Relaxed structures from a DFT study of W substituting for Al at the Σ5 (310)[001] symmetric tilt grain boundary in L12 Al3Sc

They can include metastable forms and reference structures, such as a clean host or a free molecule. Learned potentials proposed many of the starting structures, and made any amorphous part.

A periodic cell (Al131Sc44W), relaxed in r2SCAN with the first 24 atoms held:
176
Lattice="8.1732 0 0 4.0866 12.923 0 0 0 29.1493" pbc="T T T"
Al 3.065 8.679 0.652
Al 7.152 8.679 0.652
Al 3.065 2.18 0.864
Al 7.152 2.18 0.864
Al 1.022 0.281 1.239
Al 5.108 0.281 1.239
Al 5.108 6.674 1.205
Al 9.195 6.674 1.205
Al 3.065 4.714 1.862
Al 7.152 4.714 1.862
Sc 7.152 11.267 1.947
Sc 11.238 11.267 1.947
Al 3.065 8.885 27.265
Al 7.152 8.885 27.265
Al 3.065 2.257 27.366
Al 7.152 2.257 27.366
Sc 5.108 10.694 28.375
Sc 9.195 10.694 28.375
Al 7.152 12.734 28.604
Al 11.238 12.734 28.604
Sc 5.108 3.984 28.725
Sc 9.195 3.984 28.725
Al 3.065 6.12 28.768
Al 7.152 6.12 28.768
Al 5.108 9.312 2.433
Al 9.195 9.312 2.432
Al 1.022 2.922 2.504
Al 5.109 2.919 2.504
Sc 3.065 7.358 3.217
Sc 7.152 7.358 3.217
Al 3.067 0.922 3.257
Al 7.151 0.922 3.257
Al 5.108 5.43 3.852
Al 9.195 5.431 3.853
Al 5.108 11.909 3.852
Al 9.194 11.91 3.851
Sc 3.066 3.52 4.538
Sc 7.152 3.52 4.539
Al 7.149 9.95 4.49
Al 11.239 9.95 4.49
Al 5.108 8.016 5.149
Al 9.195 8.017 5.149
Al 1.022 1.566 5.154
Al 5.109 1.565 5.159
Al 3.065 6.083 5.817
Al 7.151 6.083 5.817
Sc 7.149 12.544 5.792
Sc 11.238 12.544 5.791
Al 5.107 10.598 6.441
Al 9.195 10.598 6.439
Al 5.108 4.15 6.474
Al 9.195 4.153 6.472
Al 3.063 2.204 7.111
Al 7.152 2.204 7.111
Sc 3.065 8.657 7.109
Sc 7.149 8.657 7.109
Al 1.02 0.268 7.736
Al 5.106 0.265 7.737
Al 5.107 6.722 7.749
Al 9.194 6.723 7.747
Sc 3.061 4.786 8.424
Sc 7.152 4.786 8.424
Al 7.154 11.245 8.377
Al 11.231 11.244 8.377
Al 5.106 9.296 9.047
Al 9.193 9.289 9.049
Al 1.02 2.844 9.068
Al 5.106 2.845 9.068
Sc 3.068 0.893 9.67
Sc 7.143 0.894 9.669
Al 3.061 7.359 9.748
Al 7.151 7.359 9.748
Al 5.106 11.903 10.31
Al 5.106 5.46 10.364
Al 9.193 5.468 10.369
Al 9.192 11.892 10.354
Sc 7.153 9.95 10.921
Sc 11.231 9.951 10.921
Al 3.064 3.433 11.017
Al 7.149 3.433 11.017
Al 1.02 1.504 11.649
Al 5.107 1.487 11.672
Al 5.106 8.059 11.765
Al 9.193 8.064 11.775
Al 7.138 12.475 12.311
Al 11.248 12.475 12.311
Sc 3.071 6.02 12.37
Sc 7.143 6.021 12.37
Al 5.107 4.021 12.687
Al 9.193 4.037 12.695
Al 5.107 10.656 12.797
Al 9.193 10.639 12.917
Sc 3.063 2.217 13.798
Sc 7.151 2.218 13.8
Al 1.02 0.173 14.036
Al 5.107 0.112 14.085
Al 9.194 6.737 14.209
Al 5.108 6.817 14.192
Sc 3.03 8.964 14.194
Sc 7.185 8.964 14.195
Al 5.109 4.239 15.223
Al 9.197 4.195 15.239
Al 5.106 10.747 15.462
W 9.196 10.779 15.61
Al 3.078 6.242 15.778
Al 7.139 6.241 15.778
Al 7.184 12.569 15.785
Al 11.206 12.572 15.788
Al 5.109 8.213 16.441
Al 9.195 8.24 16.429
Sc 1.022 1.612 16.506
Sc 5.107 1.631 16.513
Al 3.06 3.597 17.008
Al 7.157 3.596 17.006
Al 7.157 10.035 17.098
Al 11.232 10.035 17.099
Sc 5.109 5.546 17.795
Sc 9.195 5.59 17.765
Al 5.108 12.003 17.848
Al 9.195 12.015 17.875
Al 3.056 1.018 18.43
Al 7.16 1.02 18.43
Al 3.071 7.508 18.4
Al 7.146 7.508 18.399
Al 1.023 2.976 19.042
Al 5.109 2.972 19.058
Sc 5.108 9.419 19.099
Sc 9.195 9.415 19.096
Al 3.058 4.914 19.706
Al 7.158 4.913 19.706
Al 7.14 11.361 19.747
Al 11.248 11.362 19.747
Sc 1.022 0.393 20.389
Sc 5.108 0.38 20.366
Al 9.195 6.849 20.383
Al 5.109 6.854 20.378
Al 3.067 2.33 21.001
Al 7.149 2.33 21.002
Al 3.065 8.773 21.043
Al 7.153 8.773 21.044
Sc 5.109 4.278 21.667
Sc 9.196 4.267 21.671
Al 5.108 10.714 21.683
Al 9.194 10.714 21.689
Al 3.063 6.205 22.313
Al 7.154 6.205 22.314
Al 7.154 12.656 22.31
Al 11.237 12.656 22.31
Al 1.021 1.685 22.945
Al 5.109 1.683 22.941
Sc 5.109 8.135 22.997
Sc 9.195 8.136 22.999
Al 3.066 3.633 23.613
Al 7.152 3.633 23.613
Al 7.153 10.074 23.644
Al 11.238 10.073 23.645
Sc 5.108 12.031 24.244
Al 5.109 5.565 24.313
Al 9.195 5.564 24.315
Sc 9.196 12.03 24.251
Al 3.067 1.026 24.879
Al 7.152 1.026 24.878
Al 3.066 7.457 24.939
Al 7.152 7.457 24.939
Sc 1.022 2.965 25.484
Sc 5.109 2.968 25.484
Al 5.108 9.483 25.588
Al 9.195 9.484 25.591
Al 7.151 11.401 26.226
Al 11.239 11.401 26.226
Al 3.064 4.86 26.34
Al 7.152 4.86 26.339
Al 1.022 0.445 26.895
Al 5.108 0.446 26.895
Sc 5.109 6.897 26.942
Sc 9.195 6.899 26.941

A periodic cell (Al131Sc44W), relaxed in r2SCAN with the first 24 atoms held:
176
Lattice="8.1732 0 0 4.0866 12.923 0 0 0 29.1493" pbc="T T T"
Al 3.065 8.679 0.652
Al 7.152 8.679 0.652
Al 3.065 2.18 0.864
Al 7.152 2.18 0.864
Al 1.022 0.281 1.239
Al 5.108 0.281 1.239
Al 5.108 6.674 1.205
Al 9.195 6.674 1.205
Al 3.065 4.714 1.862
Al 7.152 4.714 1.862
Sc 7.152 11.267 1.947
Sc 11.238 11.267 1.947
Al 3.065 8.885 27.265
Al 7.152 8.885 27.265
Al 3.065 2.257 27.366
Al 7.152 2.257 27.366
Sc 5.108 10.694 28.375
Sc 9.195 10.694 28.375
Al 7.152 12.734 28.604
Al 11.238 12.734 28.604
Sc 5.108 3.984 28.725
Sc 9.195 3.984 28.725
Al 3.065 6.12 28.768
Al 7.152 6.12 28.768
Al 5.109 9.309 2.434
Al 9.195 9.309 2.435
Al 1.023 2.915 2.507
Al 5.108 2.916 2.506
Sc 3.065 7.352 3.22
Sc 7.152 7.351 3.219
Al 3.066 0.917 3.259
Al 7.154 0.917 3.259
Al 5.108 5.423 3.857
Al 9.195 5.423 3.857
Al 5.108 11.902 3.854
Al 9.195 11.902 3.854
Sc 3.066 3.509 4.544
Sc 7.152 3.51 4.543
Al 7.151 9.941 4.492
Al 11.238 9.941 4.493
Al 1.022 1.555 5.162
Al 5.109 1.555 5.162
Al 5.108 8.004 5.153
Al 9.195 8.005 5.153
Al 3.065 6.069 5.822
Al 7.151 6.07 5.82
Sc 7.151 12.533 5.793
Sc 11.238 12.532 5.795
Al 5.108 10.585 6.443
Al 9.195 10.585 6.444
Al 5.109 4.137 6.479
Al 9.195 4.136 6.478
Al 3.065 2.188 7.119
Al 7.152 2.187 7.119
Sc 3.064 8.64 7.117
Sc 7.151 8.641 7.113
Al 1.02 0.251 7.743
Al 5.108 0.251 7.743
Al 5.109 6.704 7.754
Al 9.193 6.704 7.754
Sc 3.064 4.765 8.431
Sc 7.15 4.765 8.428
Al 7.15 11.228 8.376
Al 11.237 11.226 8.381
Al 1.019 2.824 9.08
Al 5.108 2.825 9.08
Al 5.106 9.272 9.053
Al 9.194 9.272 9.053
Sc 3.063 0.871 9.687
Sc 7.15 0.868 9.689
Al 3.064 7.336 9.76
Al 7.15 7.334 9.755
Al 5.105 11.876 10.319
Al 9.194 11.876 10.32
Al 5.108 5.444 10.378
Al 9.191 5.444 10.378
Sc 7.149 9.935 10.915
Sc 11.236 9.93 10.927
Al 3.064 3.414 11.027
Al 7.151 3.411 11.028
Al 1.02 1.481 11.675
Al 5.109 1.481 11.675
Al 5.115 8.034 11.776
Al 9.185 8.035 11.776
Al 11.237 12.443 12.349
Al 7.15 12.455 12.33
Sc 3.065 6.001 12.387
Sc 7.151 5.996 12.395
Al 5.109 4.004 12.694
Al 9.195 4.005 12.694
Al 5.119 10.637 12.816
Al 9.182 10.637 12.815
Sc 3.064 2.21 13.804
Sc 7.152 2.2 13.827
Al 1.029 0.156 14.075
Al 5.099 0.157 14.075
Sc 7.152 8.934 14.148
Al 5.112 6.806 14.231
Al 9.191 6.805 14.231
Sc 3.064 8.921 14.209
Al 5.131 4.242 15.223
Al 9.176 4.24 15.224
Al 5.027 10.69 15.459
Al 9.273 10.691 15.458
Al 3.066 6.19 15.789
Al 7.152 6.255 15.797
Al 7.153 12.599 15.881
Al 11.238 12.595 15.926
Sc 1.038 1.678 16.524
Sc 5.094 1.679 16.524
Al 4.999 8.241 16.464
Al 9.305 8.24 16.466
Al 3.067 3.623 17.002
Al 7.152 3.61 17.022
Al 7.151 10.004 17.036
W 11.237 10.094 17.103
Sc 5.115 5.569 17.785
Sc 9.19 5.568 17.784
Al 5.015 11.983 17.805
Al 9.292 11.982 17.806
Al 3.065 7.577 18.342
Al 3.065 1.03 18.428
Al 7.151 1.061 18.429
Al 7.152 7.514 18.364
Al 1.022 2.99 19.063
Al 5.112 2.992 19.062
Sc 5.122 9.415 19.108
Sc 9.182 9.416 19.11
Al 11.238 11.351 19.639
Al 3.065 4.931 19.711
Al 7.152 4.928 19.714
Al 7.151 11.394 19.675
Sc 1.029 0.406 20.363
Sc 5.103 0.405 20.362
Al 5.093 6.859 20.373
Al 9.212 6.859 20.374
Al 7.152 2.348 21.003
Al 3.065 2.35 21.008
Al 3.065 8.775 21.048
Al 7.152 8.793 21.031
Sc 5.109 4.293 21.675
Sc 9.197 4.293 21.676
Al 5.093 10.737 21.664
Al 9.21 10.737 21.664
Al 3.066 6.218 22.324
Al 7.152 6.219 22.315
Al 7.153 12.671 22.296
Al 11.239 12.672 22.289
Al 1.027 1.699 22.939
Al 5.103 1.699 22.939
Sc 5.11 8.15 22.991
Sc 9.194 8.15 22.992
Al 3.066 3.644 23.616
Al 7.152 3.644 23.615
Al 7.153 10.088 23.636
Al 11.24 10.085 23.635
Sc 5.106 12.042 24.233
Sc 9.198 12.041 24.233
Al 5.111 5.575 24.315
Al 9.193 5.575 24.316
Al 3.066 1.034 24.87
Al 7.152 1.036 24.868
Al 3.067 7.465 24.937
Al 7.153 7.468 24.937
Sc 1.022 2.972 25.486
Sc 5.109 2.973 25.486
Al 5.109 9.493 25.584
Al 9.193 9.493 25.584
Al 7.151 11.407 26.22
Al 11.238 11.406 26.219
Al 3.065 4.866 26.34
Al 7.151 4.866 26.339
Al 1.02 0.447 26.891
Al 5.109 0.448 26.891
Sc 5.109 6.905 26.942
Sc 9.194 6.905 26.942

A periodic cell (Al131Sc44W), relaxed in r2SCAN with the first 24 atoms held:
176
Lattice="8.1732 0 0 4.0866 12.923 0 0 0 29.1493" pbc="T T T"
Al 3.065 8.679 0.652
Al 7.152 8.679 0.652
Al 3.065 2.18 0.864
Al 7.152 2.18 0.864
Al 1.022 0.281 1.239
Al 5.108 0.281 1.239
Al 5.108 6.674 1.205
Al 9.195 6.674 1.205
Al 3.065 4.714 1.862
Al 7.152 4.714 1.862
Sc 7.152 11.267 1.947
Sc 11.238 11.267 1.947
Al 3.065 8.885 27.265
Al 7.152 8.885 27.265
Al 3.065 2.257 27.366
Al 7.152 2.257 27.366
Sc 5.108 10.694 28.375
Sc 9.195 10.694 28.375
Al 7.152 12.734 28.604
Al 11.238 12.734 28.604
Sc 5.108 3.984 28.725
Sc 9.195 3.984 28.725
Al 3.065 6.12 28.768
Al 7.152 6.12 28.768
Al 5.108 9.31 2.432
Al 9.195 9.31 2.433
Al 1.022 2.916 2.506
Al 5.109 2.917 2.505
Sc 3.065 7.354 3.218
Sc 7.152 7.353 3.218
Al 3.065 0.918 3.258
Al 7.152 0.918 3.26
Al 5.107 5.424 3.854
Al 9.195 5.424 3.853
Al 5.107 11.904 3.853
Al 9.195 11.904 3.853
Sc 3.065 3.51 4.543
Sc 7.152 3.51 4.543
Al 7.151 9.944 4.488
Al 11.237 9.946 4.49
Al 5.107 8.009 5.147
Al 9.195 8.01 5.147
Al 1.02 1.558 5.164
Al 5.109 1.559 5.164
Al 3.064 6.073 5.818
Al 7.15 6.073 5.818
Sc 7.15 12.54 5.787
Sc 11.237 12.537 5.795
Al 5.107 10.591 6.436
Al 9.193 10.591 6.435
Al 5.108 4.138 6.479
Al 9.194 4.138 6.478
Al 3.064 2.191 7.119
Al 7.15 2.191 7.127
Sc 3.063 8.649 7.109
Sc 7.15 8.648 7.105
Al 1.017 0.262 7.744
Al 5.109 0.262 7.745
Al 5.106 6.71 7.746
Al 9.194 6.71 7.747
Sc 3.062 4.77 8.429
Sc 7.15 4.774 8.426
Al 7.149 11.241 8.362
Al 11.236 11.24 8.38
Al 5.104 9.281 9.033
Al 9.195 9.281 9.034
Al 1.013 2.827 9.078
Al 5.112 2.827 9.077
Sc 3.062 0.875 9.693
Sc 7.149 0.866 9.732
Al 3.063 7.347 9.747
Al 7.15 7.342 9.74
Al 5.114 11.883 10.315
Al 9.183 11.883 10.316
Al 5.107 5.459 10.37
Al 9.19 5.459 10.37
Sc 7.15 9.937 10.877
Sc 11.236 9.949 10.907
Al 3.063 3.428 11.022
Al 7.149 3.432 11.024
Al 1.027 1.494 11.68
Al 5.101 1.494 11.681
Al 5.11 8.052 11.75
Al 9.187 8.052 11.75
Sc 3.063 6.019 12.387
Sc 7.15 6.021 12.39
Al 7.149 12.444 12.36
Al 11.235 12.374 12.486
Al 5.098 4.026 12.681
Al 9.201 4.027 12.681
Al 5.14 10.622 12.755
Al 9.16 10.621 12.757
Sc 3.062 2.231 13.804
Sc 7.149 2.259 13.807
Al 1.013 0.213 14.065
Al 5.109 0.214 14.066
Sc 3.064 9.014 14.14
Al 5.107 6.863 14.202
Al 9.193 6.864 14.201
Sc 7.148 9.015 14.156
Al 5.1 4.314 15.207
Al 9.202 4.316 15.207
Al 5.044 10.787 15.393
Al 9.254 10.787 15.394
W 11.235 12.554 15.729
Al 3.063 6.306 15.78
Al 7.151 6.325 15.786
Al 7.151 12.656 15.802
Al 5.096 8.278 16.45
Al 9.209 8.278 16.449
Sc 0.972 1.693 16.464
Sc 5.152 1.694 16.465
Al 3.063 3.627 16.99
Al 7.15 3.686 16.998
Al 7.149 10.111 17.067
Al 11.235 10.132 17.099
Sc 5.104 5.615 17.786
Sc 9.198 5.616 17.787
Al 4.997 12.033 17.768
Al 9.303 12.034 17.767
Al 7.15 0.974 18.335
Al 3.063 0.999 18.368
Al 3.063 7.546 18.42
Al 7.151 7.54 18.408
Al 1.002 2.987 19.032
Al 5.126 2.988 19.033
Sc 5.119 9.427 19.134
Sc 9.181 9.429 19.133
Al 3.064 4.926 19.705
Al 7.151 4.935 19.709
Al 7.15 11.384 19.706
Al 11.237 11.368 19.744
Sc 1.03 0.393 20.352
Sc 5.098 0.393 20.352
Al 5.105 6.858 20.39
Al 9.197 6.859 20.389
Al 3.063 2.34 20.979
Al 7.151 2.332 20.988
Al 3.065 8.794 21.054
Al 7.151 8.784 21.053
Sc 5.108 4.269 21.663
Sc 9.194 4.27 21.663
Al 5.111 10.734 21.686
Al 9.191 10.734 21.687
Al 3.065 6.209 22.313
Al 7.151 6.209 22.312
Al 7.151 12.668 22.303
Al 11.238 12.662 22.299
Al 1.025 1.687 22.934
Al 5.104 1.687 22.935
Sc 5.109 8.145 23
Sc 9.194 8.145 23
Al 3.065 3.632 23.608
Al 7.151 3.631 23.607
Al 7.152 10.086 23.642
Al 11.239 10.086 23.641
Al 5.109 5.566 24.311
Al 9.193 5.566 24.312
Sc 5.108 12.038 24.25
Sc 9.195 12.039 24.251
Al 3.065 1.031 24.872
Al 7.153 1.031 24.871
Al 3.066 7.459 24.937
Al 7.152 7.46 24.939
Sc 1.022 2.968 25.483
Sc 5.108 2.968 25.483
Al 5.108 9.489 25.59
Al 9.195 9.488 25.59
Al 7.151 11.405 26.226
Al 11.238 11.404 26.225
Al 3.065 4.862 26.336
Al 7.151 4.863 26.336
Al 1.022 0.449 26.895
Al 5.108 0.449 26.896
Sc 5.108 6.899 26.941
Sc 9.195 6.898 26.941

A periodic cell (Al131Sc44W), relaxed in r2SCAN with the first 24 atoms held:
176
Lattice="8.1732 0 0 4.0866 12.923 0 0 0 29.1493" pbc="T T T"
Al 3.065 8.679 0.652
Al 7.152 8.679 0.652
Al 3.065 2.18 0.864
Al 7.152 2.18 0.864
Al 1.022 0.281 1.239
Al 5.108 0.281 1.239
Al 5.108 6.674 1.205
Al 9.195 6.674 1.205
Al 3.065 4.714 1.862
Al 7.152 4.714 1.862
Sc 7.152 11.267 1.947
Sc 11.238 11.267 1.947
Al 3.065 8.885 27.265
Al 7.152 8.885 27.265
Al 3.065 2.257 27.366
Al 7.152 2.257 27.366
Sc 5.108 10.694 28.375
Sc 9.195 10.694 28.375
Al 7.152 12.734 28.604
Al 11.238 12.734 28.604
Sc 5.108 3.984 28.725
Sc 9.195 3.984 28.725
Al 3.065 6.12 28.768
Al 7.152 6.12 28.768
Al 5.108 9.308 2.433
Al 9.194 9.308 2.433
Al 1.023 2.916 2.504
Al 5.109 2.914 2.504
Sc 7.152 7.35 3.219
Sc 3.065 7.35 3.219
Al 3.066 0.914 3.257
Al 7.152 0.914 3.257
Al 5.108 5.42 3.854
Al 9.195 5.42 3.855
Al 5.107 11.899 3.852
Al 9.194 11.897 3.853
Sc 3.065 3.506 4.539
Sc 7.153 3.506 4.539
Al 7.15 9.938 4.49
Al 11.238 9.938 4.491
Al 1.022 1.55 5.155
Al 5.109 1.551 5.155
Al 5.108 8 5.151
Al 9.195 8.001 5.151
Al 3.065 6.066 5.817
Al 7.151 6.066 5.817
Sc 7.15 12.527 5.791
Sc 11.238 12.527 5.791
Al 5.108 10.577 6.44
Al 9.195 10.578 6.438
Al 5.108 4.131 6.471
Al 9.195 4.133 6.473
Al 3.065 2.183 7.111
Al 7.15 2.183 7.112
Sc 3.063 8.634 7.113
Sc 7.151 8.635 7.114
Al 1.02 0.244 7.735
Al 5.107 0.246 7.734
Al 5.108 6.698 7.751
Al 9.194 6.696 7.751
Sc 3.065 4.759 8.423
Sc 7.148 4.759 8.422
Al 7.152 11.218 8.375
Al 11.235 11.218 8.375
Al 1.019 2.821 9.069
Al 5.106 2.819 9.07
Al 5.107 9.263 9.05
Al 9.193 9.263 9.052
Sc 3.063 0.863 9.674
Sc 7.15 0.863 9.673
Al 3.063 7.325 9.755
Al 7.15 7.325 9.755
Al 5.107 11.866 10.311
Al 9.193 11.867 10.308
Al 5.105 5.428 10.371
Al 9.193 5.434 10.364
Sc 7.148 9.92 10.921
Sc 11.238 9.921 10.921
Al 3.065 3.403 11.014
Al 7.149 3.402 11.014
Al 1.021 1.478 11.65
Al 5.108 1.47 11.653
Al 5.106 8.02 11.78
Al 9.193 8.011 11.771
Al 7.146 12.444 12.316
Al 11.242 12.445 12.316
Sc 3.072 5.982 12.379
Sc 7.142 5.985 12.375
Al 5.108 3.976 12.694
Al 9.193 4 12.682
Al 5.107 10.622 12.811
Al 9.194 10.638 12.784
Sc 3.058 2.172 13.793
Sc 7.156 2.171 13.793
Al 1.021 0.142 14.04
Al 5.108 0.12 14.052
Al 9.194 6.836 14.228
Sc 3.038 8.907 14.208
Sc 7.177 8.908 14.21
Al 5.108 6.772 14.259
Al 5.107 4.249 15.225
Al 9.2 4.225 15.203
Al 5.107 10.7 15.475
Al 9.192 10.679 15.468
Al 7.207 6.349 15.842
Al 3.01 6.35 15.843
Al 7.153 12.628 15.837
Al 11.238 12.628 15.837
Sc 1.023 1.653 16.51
Sc 5.108 1.691 16.503
Al 5.109 8.198 16.5
W 9.194 8.241 16.479
Al 3.06 3.64 16.978
Al 7.157 3.64 16.975
Al 7.183 9.979 17.081
Al 11.204 9.981 17.082
Sc 5.108 5.572 17.792
Sc 9.194 5.559 17.776
Al 5.11 12.022 17.838
Al 9.195 12.054 17.837
Al 3.067 1.051 18.425
Al 7.151 1.05 18.424
Al 3.011 7.534 18.367
Al 7.204 7.534 18.368
Al 1.022 2.994 19.055
Al 5.109 2.998 19.058
Sc 5.108 9.434 19.121
Sc 9.193 9.462 19.13
Al 3.06 4.941 19.712
Al 7.155 4.942 19.711
Al 7.146 11.389 19.716
Al 11.242 11.388 19.715
Sc 1.022 0.401 20.362
Sc 5.109 0.409 20.367
Al 5.108 6.866 20.372
Al 9.195 6.861 20.396
Al 3.065 2.349 21.004
Al 7.151 2.349 21.004
Al 3.063 8.787 21.029
Al 7.152 8.788 21.03
Sc 5.108 4.295 21.669
Sc 9.195 4.285 21.682
Al 5.108 10.739 21.677
Al 9.195 10.741 21.685
Al 3.064 6.217 22.321
Al 7.152 6.217 22.321
Al 7.154 12.676 22.307
Al 11.237 12.676 22.306
Al 1.021 1.696 22.942
Al 5.109 1.699 22.942
Sc 5.108 8.153 22.98
Sc 9.195 8.154 22.996
Al 3.067 3.645 23.614
Al 7.15 3.644 23.614
Al 7.153 10.092 23.64
Al 11.238 10.091 23.64
Sc 5.109 12.044 24.245
Sc 9.196 12.044 24.249
Al 5.109 5.577 24.313
Al 9.194 5.576 24.317
Al 3.067 1.036 24.873
Al 7.152 1.036 24.873
Al 3.068 7.469 24.933
Al 7.151 7.469 24.933
Sc 1.022 2.973 25.483
Sc 5.108 2.974 25.485
Al 5.108 9.492 25.586
Al 9.194 9.493 25.589
Al 7.15 11.406 26.224
Al 11.239 11.407 26.224
Al 3.065 4.866 26.34
Al 7.153 4.866 26.339
Al 1.022 0.45 26.895
Al 5.108 0.451 26.895
Sc 5.108 6.903 26.942
Sc 9.195 6.904 26.937

A periodic cell (Al131Sc44W), relaxed in r2SCAN with the first 24 atoms held:
176
Lattice="8.1732 0 0 4.0866 12.923 0 0 0 29.1493" pbc="T T T"
Al 3.065 8.679 0.652
Al 7.152 8.679 0.652
Al 3.065 2.18 0.864
Al 7.152 2.18 0.864
Al 1.022 0.281 1.239
Al 5.108 0.281 1.239
Al 5.108 6.674 1.205
Al 9.195 6.674 1.205
Al 3.065 4.714 1.862
Al 7.152 4.714 1.862
Sc 7.152 11.267 1.947
Sc 11.238 11.267 1.947
Al 3.065 8.885 27.265
Al 7.152 8.885 27.265
Al 3.065 2.257 27.366
Al 7.152 2.257 27.366
Sc 5.108 10.694 28.375
Sc 9.195 10.694 28.375
Al 7.152 12.734 28.604
Al 11.238 12.734 28.604
Sc 5.108 3.984 28.725
Sc 9.195 3.984 28.725
Al 3.065 6.12 28.768
Al 7.152 6.12 28.768
Al 5.108 9.311 2.434
Al 9.195 9.311 2.434
Al 1.023 2.918 2.506
Al 5.109 2.919 2.506
Sc 3.065 7.355 3.22
Sc 7.152 7.355 3.219
Al 3.066 0.919 3.259
Al 7.152 0.919 3.259
Al 5.108 5.427 3.856
Al 9.195 5.427 3.855
Al 5.108 11.906 3.854
Al 9.194 11.905 3.854
Sc 3.066 3.515 4.542
Sc 7.152 3.515 4.542
Al 7.151 9.945 4.493
Al 11.237 9.946 4.493
Al 1.022 1.561 5.158
Al 5.108 1.56 5.159
Al 5.109 8.011 5.152
Al 9.195 8.011 5.153
Al 3.065 6.077 5.819
Al 7.15 6.077 5.82
Sc 7.151 12.538 5.794
Sc 11.238 12.538 5.794
Al 5.108 10.591 6.442
Al 9.194 10.591 6.442
Al 5.108 4.146 6.476
Al 9.195 4.146 6.476
Al 3.063 2.196 7.116
Al 7.153 2.196 7.117
Sc 3.064 8.649 7.116
Sc 7.151 8.649 7.115
Al 1.02 0.259 7.74
Al 5.106 0.258 7.741
Al 5.107 6.714 7.751
Al 9.194 6.714 7.752
Sc 3.064 4.777 8.428
Sc 7.15 4.777 8.428
Al 7.151 11.234 8.378
Al 11.236 11.234 8.378
Al 1.02 2.833 9.075
Al 5.106 2.832 9.074
Al 5.106 9.28 9.056
Al 9.193 9.282 9.058
Sc 3.063 0.877 9.681
Sc 7.15 0.877 9.68
Al 3.063 7.349 9.753
Al 7.151 7.349 9.753
Al 5.106 11.884 10.313
Al 9.193 11.887 10.324
Al 5.106 5.454 10.368
Al 9.192 5.451 10.371
Sc 7.151 9.948 10.926
Sc 11.235 9.948 10.927
Al 3.063 3.42 11.02
Al 7.152 3.42 11.02
Al 1.021 1.497 11.667
Al 5.108 1.498 11.658
Al 9.193 8.049 11.775
Al 5.107 8.05 11.772
Al 7.15 12.462 12.343
Al 11.236 12.463 12.342
Sc 3.068 6.002 12.373
Sc 7.146 6.001 12.374
Al 5.107 4.008 12.688
Al 9.194 4.016 12.692
Al 5.106 10.655 12.816
Al 9.193 10.655 12.837
Sc 3.058 2.208 13.801
Sc 7.156 2.21 13.802
Al 1.019 0.16 14.074
Al 5.108 0.197 14.062
Sc 7.138 8.908 14.149
Al 5.108 6.802 14.202
Al 9.196 6.782 14.191
Sc 3.078 8.911 14.151
Al 9.197 4.249 15.224
Al 5.112 4.269 15.218
Al 5.108 10.734 15.488
Al 9.193 10.717 15.483
Al 3.062 6.246 15.78
Al 7.156 6.245 15.779
Al 7.192 12.649 15.943
Al 11.201 12.648 15.946
Al 9.198 8.192 16.427
Sc 1.023 1.681 16.526
Sc 5.109 1.69 16.503
Al 5.109 8.213 16.453
Al 3.059 3.617 17.014
Al 7.159 3.618 17.013
Al 7.197 10.089 17.116
Al 11.192 10.089 17.116
Sc 5.11 5.578 17.789
Sc 9.196 5.563 17.791
Al 5.11 12.034 17.847
W 9.197 12.006 17.764
Al 3.105 0.966 18.404
Al 7.114 0.968 18.405
Al 3.07 7.518 18.393
Al 7.149 7.519 18.393
Al 1.023 2.974 19.064
Al 5.111 3.002 19.074
Sc 5.109 9.417 19.114
Sc 9.196 9.404 19.101
Al 7.2 11.391 19.64
Al 11.191 11.391 19.637
Al 3.067 4.929 19.722
Al 7.151 4.928 19.723
Sc 1.023 0.392 20.37
Sc 5.11 0.402 20.372
Al 9.196 6.849 20.385
Al 5.109 6.859 20.383
Al 3.067 2.335 20.995
Al 7.15 2.334 20.994
Al 3.068 8.799 21.036
Al 7.15 8.799 21.036
Sc 5.109 4.285 21.682
Sc 9.195 4.268 21.67
Al 5.11 10.731 21.662
Al 9.195 10.723 21.685
Al 3.064 6.214 22.308
Al 7.154 6.214 22.309
Al 7.155 12.652 22.289
Al 11.237 12.652 22.289
Al 1.022 1.684 22.935
Al 5.109 1.686 22.939
Sc 9.195 8.147 22.994
Sc 5.109 8.151 22.989
Al 3.067 3.637 23.613
Al 7.15 3.637 23.613
Al 7.153 10.082 23.642
Al 11.239 10.082 23.642
Sc 5.108 12.035 24.231
Sc 9.196 12.035 24.248
Al 5.109 5.572 24.315
Al 9.194 5.569 24.313
Al 3.068 1.028 24.871
Al 7.151 1.028 24.871
Al 3.066 7.464 24.934
Al 7.153 7.465 24.935
Sc 1.022 2.966 25.479
Sc 5.109 2.969 25.483
Al 5.108 9.489 25.586
Al 9.195 9.488 25.59
Al 7.149 11.403 26.22
Al 11.24 11.403 26.221
Al 3.063 4.862 26.337
Al 7.153 4.862 26.336
Al 1.022 0.445 26.891
Al 5.108 0.449 26.895
Sc 5.108 6.9 26.94
Sc 9.195 6.902 26.939
